Relaxed surfaces of Sn2Ti2Ga2O9 (Pbam)

Miller indices refer to the conventional cell with roughly a = 7.8 Å, b = 8.4 Å, c = 6.0 Å. A slab's termination, or an adsorbate's site, needn't be the most stable one. Unless it was free, the lattice is the bulk crystal's, which may come from another functional.

A (100) slab (8 Ga, 36 O, 8 Sn and 8 Ti atoms), relaxed in r2SCAN:
60
Lattice="5.9165 0 0 0 8.2849 0 0 0 32.0317" pbc="T T F"
Sn 0 6.915 7.484
O 0 0.499 8.689
O 1.486 6.625 8.887
O 4.43 6.625 8.887
O 2.958 0.768 8.981
Ga 2.958 5.814 9.625
Ti 1.472 0.157 9.857
Ti 4.445 0.157 9.857
O 2.958 4.118 10.053
O 2.958 7.305 10.948
O 1.497 1.607 11.094
O 4.419 1.607 11.094
O 0 7.723 11.075
Ga 2.958 2.754 11.201
Sn 0 5.536 11.401
Sn 0 1.198 12.624
Ga 2.958 6.916 12.824
O 0 3.511 12.912
O 1.485 5.784 12.949
O 4.432 5.784 12.949
O 2.958 3.357 12.971
O 2.958 0.08 13.877
Ti 1.478 4.114 14.019
Ti 4.439 4.114 14.019
O 1.485 2.495 15.102
O 4.431 2.495 15.102
O 0 4.747 15.145
O 2.958 4.888 15.1
Ga 2.958 1.35 15.156
Sn 0 6.956 15.376
Sn 0 2.814 16.656
O 0 0.605 16.887
O 2.958 0.746 16.932
Ga 2.958 5.492 16.875
O 1.485 6.637 16.93
O 4.431 6.637 16.93
Ti 1.478 8.256 18.013
Ti 4.439 8.256 18.013
O 2.958 4.223 18.154
O 1.485 1.641 19.082
O 4.432 1.641 19.082
O 2.958 7.499 19.06
O 0 7.653 19.12
Ga 2.958 2.774 19.208
Sn 0 5.341 19.408
Sn 0 1.394 20.631
Ga 2.958 6.896 20.831
O 1.497 5.749 20.937
O 4.419 5.749 20.937
O 0 3.58 20.957
O 2.958 3.162 21.084
O 2.958 8.26 21.979
Ti 1.472 4.3 22.175
Ti 4.445 4.3 22.175
Ga 2.958 1.671 22.407
O 1.486 2.483 23.145
O 4.43 2.483 23.145
O 2.958 4.91 23.05
O 0 4.641 23.343
Sn 0 2.772 24.548
